Relaxed crystal structures

Cu4AgZn5 (P4/mmm), relaxed in r2SCAN:
{"group": "P4/mmm", "cell": {"a": 2.917, "c": 15.342}, "sites": [["Cu", "2g", 0, 0, 0.2149], ["Cu", "2g", 0, 0, 0.4047], ["Ag", "1a", 0, 0, 0], ["Zn", "1d", 0.5, 0.5, 0.5], ["Zn", "2h", 0.5, 0.5, 0.1196], ["Zn", "2h", 0.5, 0.5, 0.3095]]}

Zn16H (P3m1), no spin, relaxed in r2SCAN:
{"group": "P3m1", "cell": {"a": 5.201, "c": 10.257}, "sites": [["Zn", "1a", 0, 0, 0], ["Zn", "3d", 0.4992, 0.5008, 0.0365], ["Zn", "1a", 0, 0, 0.5466], ["Zn", "3d", 0.5013, 0.4987, 0.5388], ["Zn", "1c", "2/3", "1/3", 0.2747], ["Zn", "3d", 0.1736, 0.8264, 0.3065], ["Zn", "1c", "2/3", "1/3", 0.7837], ["Zn", "3d", 0.1682, 0.8318, 0.7774], ["H", "1a", 0, 0, 0.2278]]}

Cu16H (Im-3m), no spin, relaxed in r2SCAN:
{"group": "Im-3m", "cell": {"a": 7.18}, "sites": [["H", "2a", 0, 0, 0], ["Cu", "12e", 0.2549, 0, 0], ["Cu", "8c", 0.25, 0.25, 0.25], ["Cu", "12d", 0.25, 0, 0.5]]}

Ba2AgZn3 (Fmmm), relaxed in r2SCAN:
{"group": "Fmmm", "cell": {"a": 9.159, "b": 9.289, "c": 16.164}, "sites": [["Ba", "8f", 0.25, 0.25, 0.25], ["Ba", "8g", 0.2417, 0, 0], ["Ag", "8i", 0, 0, 0.1679], ["Zn", "8i", 0, 0, 0.3363], ["Zn", "16m", 0, 0.2442, 0.418]]}

Ba2AgZn3 (Cm), relaxed in r2SCAN:
{"group": "Im", "cell": {"a": 8.054, "b": 5.011, "c": 7.828, "beta": 89.36}, "sites": [["Ba", "2a", 0.25, 0, 0.555], ["Ba", "2a", 0.7436, 0, 0.4378], ["Ag", "2a", 0.0693, 0, 0.1564], ["Zn", "2a", 0.4243, 0, 0.1564], ["Zn", "2a", 0.5748, 0, 0.8427], ["Zn", "2a", 0.9125, 0, 0.8291]]}

Ti2Zn5Ge (Pbam), relaxed in r2SCAN:
{"group": "Pbam", "cell": {"a": 5.539, "b": 11.072, "c": 3.813}, "sites": [["Ti", "4g", 0.2252, 0.3835, 0], ["Zn", "2b", 0, 0, 0.5], ["Zn", "4g", 0.2222, 0.1348, 0], ["Zn", "4h", 0.0215, 0.7553, 0.5], ["Ge", "2d", 0, 0.5, 0.5]]}
